Relaxed crystal structures

Ga4Sb3P (I-42m), relaxed in r2SCAN:
{"group": "I-42m", "cell": {"a": 5.962, "c": 11.888}, "sites": [["P", "2a", 0, 0, 0], ["Sb", "2b", 0, 0, 0.5], ["Sb", "4d", 0, 0.5, 0.25], ["Ga", "8i", 0.2304, 0.2304, 0.1183]]}

SrGa2P2 (R-3m), relaxed in r2SCAN:
{"group": "R-3m", "cell": {"a": 3.919, "c": 25.236}, "sites": [["Sr", "3a", 0, 0, 0], ["P", "6c", 0, 0, 0.2523], ["Ga", "6c", 0, 0, 0.4518]]}

Ga2PTe (P-3m1), relaxed in r2SCAN:
{"group": "P-3m1", "cell": {"a": 3.977, "c": 15.131}, "sites": [["Ga", "2c", 0, 0, 0.0813], ["P", "2d", "1/3", "2/3", 0.1348], ["Ga", "2d", "1/3", "2/3", 0.2866], ["Te", "2d", "1/3", "2/3", 0.6282]]}

GaSe (P63/mmc), relaxed in r2SCAN:
{"group": "P6_3/mmc", "cell": {"a": 3.772, "c": 16.691}, "sites": [["Ga", "4f", "1/3", "2/3", 0.1769], ["Se", "4f", "1/3", "2/3", 0.6079]]}

Ga3PTe3 (Pc), relaxed in r2SCAN:
{"group": "Pc", "cell": {"a": 7.084, "b": 8.208, "c": 7.058, "beta": 109.16}, "sites": [["Ga", "2a", 0.98, 0.373, 0.993], ["Ga", "2a", 0.4719, 0.8541, 0.4826], ["Ga", "2a", 0.4972, 0.3905, 0.5124], ["P", "2a", 0.6179, 0.3798, 0.8759], ["Te", "2a", 0.0926, 0.8817, 0.3504], ["Te", "2a", 0.1034, 0.349, 0.39], ["Te", "2a", 0.6378, 0.8753, 0.8818]]}

Ga3PTe3 (Cc), relaxed in r2SCAN:
{"group": "Cc", "cell": {"a": 8.21, "b": 16.642, "c": 7.073, "beta": 125.68}, "sites": [["Ga", "4a", -0.0046, 0.1964, -0.0138], ["Ga", "4a", 0.5, 0.9268, 0], ["Ga", "4a", 0.4856, 0.1841, 0.0157], ["P", "4a", 0.3603, 0.1872, 0.2464], ["Te", "4a", 0.8816, 0.9346, 0.2472], ["Te", "4a", 0.8829, 0.1816, 0.2733], ["Te", "4a", 0.3363, 0.9412, 0.2329]]}

Ga19Sb15P4 (R3), relaxed in r2SCAN:
{"group": "R3", "cell": {"a": 18.449, "c": 10.356}, "sites": [["P", "3a", 0, 0, 0.013], ["Sb", "9b", 0.1576, 0.8961, 0.0037], ["Sb", "9b", 0.8449, 0.1029, 0.007], ["P", "9b", 0.3151, 0.7829, -0.0024], ["Sb", "9b", 0.6861, 0.2145, 0.0001], ["Sb", "9b", 0.6291, 0.5786, -0.0085], ["Sb", "9b", 0.3686, 0.4273, 0.0098], ["Ga", "3a", 0, 0, 0.2511], ["Ga", "9b", 0.1552, 0.9067, 0.2574], ["Ga", "9b", 0.8526, 0.1064, 0.2619], ["Ga", "9b", 0.3131, 0.7876, 0.2287], ["Ga", "9b", 0.6841, 0.2221, 0.2573], ["Ga", "9b", 0.631, 0.5774, 0.2459], ["Ga", "9b", 0.3668, 0.4178, 0.263]]}

Ru2GaP (P21), relaxed in LDA:
{"group": "P2_1", "cell": {"a": 4.774, "b": 4.734, "c": 4.684, "beta": 85.71}, "sites": [["Ru", "2a", 0.1221, 0.13, 0.8896], ["Ru", "2a", 0.3785, 0.8819, 0.3548], ["Ga", "2a", 0.8372, 0.8578, 0.5822], ["P", "2a", 0.6756, 0.1864, 0.0933]]}

Ru2GaP (P21), relaxed in r2SCAN:
{"group": "P2_1", "cell": {"a": 4.835, "b": 4.786, "c": 4.748, "beta": 85.59}, "sites": [["Ru", "2a", 0.1198, 0.13, 0.888], ["Ru", "2a", 0.3803, 0.887, 0.351], ["Ga", "2a", 0.8365, 0.8599, 0.5811], ["P", "2a", 0.6779, 0.1895, 0.0917]]}

CsGaP2 (P-421m), relaxed in LDA:
{"group": "P-42_1m", "cell": {"a": 5.327, "c": 7.538}, "sites": [["Ga", "2a", 0, 0, 0], ["P", "4e", 0.1433, 0.6433, 0.1616], ["Cs", "2c", 0, 0.5, 0.6032]]}

CsGaP2 (P21), relaxed in r2SCAN:
{"group": "P2_1", "cell": {"a": 5.325, "b": 5.329, "c": 8.015, "beta": 101.24}, "sites": [["Ga", "2a", 0.7473, 0, -0.0003], ["P", "2a", 0.9436, 0.6452, 0.161], ["P", "2a", 0.6519, 0.352, 0.1632], ["Cs", "2a", 0.2289, 0.1383, 0.416]]}

RbGaP2 (P21), relaxed in r2SCAN:
{"group": "P2_1", "cell": {"a": 5.283, "b": 5.284, "c": 7.684, "beta": 101.27}, "sites": [["Ga", "2a", 0.7471, 0, 0], ["P", "2a", 0.9468, 0.6467, 0.1704], ["P", "2a", 0.6517, 0.351, 0.1728], ["Rb", "2a", 0.2251, 0.1404, 0.4137]]}

CsGaP2 (Cmme), relaxed in r2SCAN:
{"group": "Cmme", "cell": {"a": 6.546, "b": 9.002, "c": 7.588}, "sites": [["Ga", "4a", 0.25, 0, 0], ["P", "8m", 0, 0.1262, 0.1765], ["Cs", "4g", 0, 0.25, 0.6538]]}

CsGaP2 (P21/c), relaxed in r2SCAN:
{"group": "P2_1/c", "cell": {"a": 5.326, "b": 5.324, "c": 16.02, "beta": 101.84}, "sites": [["Ga", "4e", 0.7474, 0.5956, 0.25], ["P", "4e", 0.9466, 0.2408, 0.3308], ["P", "4e", 0.654, 0.9477, 0.3319], ["Cs", "4e", 0.2315, 0.7424, 0.46]]}

CsGaP2 (P212121), relaxed in r2SCAN:
{"group": "P2_12_12_1", "cell": {"a": 5.323, "b": 5.331, "c": 15.707}, "sites": [["Ga", "4a", 0.8979, -0.0028, -0.0001], ["P", "4a", 0.0452, 0.6462, 0.0818], ["P", "4a", 0.7529, 0.353, 0.0805], ["Cs", "4a", 0.2556, 0.14, 0.2083]]}
